Relaxed crystal structures

Na2Ti3Cl8 (R-3m), relaxed in PBE:
{"group": "R-3m", "cell": {"a": 7.231, "c": 20.262}, "sites": [["Na", "6c", 0, 0, 0.1617], ["Ti", "9e", 0.5, 0, 0], ["Cl", "6c", 0, 0, 0.4049], ["Cl", "18h", 0.8278, 0.1722, 0.0727]]}

NaVCl3 (P6322), relaxed in PBE:
{"group": "P6_322", "cell": {"a": 6.832, "c": 5.946}, "sites": [["V", "2b", 0, 0, 0.25], ["Na", "2c", "1/3", "2/3", 0.25], ["Cl", "6g", 0.2899, 0, 0]]}

NaVMoCl6 (P312), relaxed in PBE:
{"group": "P312", "cell": {"a": 6.872, "c": 5.877}, "sites": [["V", "1a", 0, 0, 0], ["Mo", "1b", 0, 0, 0.5], ["Na", "1c", "1/3", "2/3", 0], ["Cl", "6l", 0.2881, 0.0035, 0.249]]}

NaLiV2Cl6 (P312), relaxed in PBE:
{"group": "P312", "cell": {"a": 6.588, "c": 5.898}, "sites": [["V", "1a", 0, 0, 0], ["V", "1b", 0, 0, 0.5], ["Na", "1c", "1/3", "2/3", 0], ["Li", "1f", "2/3", "1/3", 0.5], ["Cl", "6l", 0.3079, 0.0127, 0.2534]]}

Na3Mo2Cl9 (R32), relaxed in PBE:
{"group": "R32", "cell": {"a": 6.943, "c": 26.785}, "sites": [["Mo", "6c", 0, 0, 0.0491], ["Na", "6c", 0, 0, 0.2711], ["Na", "3b", 0, 0, 0.5], ["Cl", "9d", 0.3051, 0, 0], ["Cl", "18f", 0.7088, 0.9921, 0.1003]]}
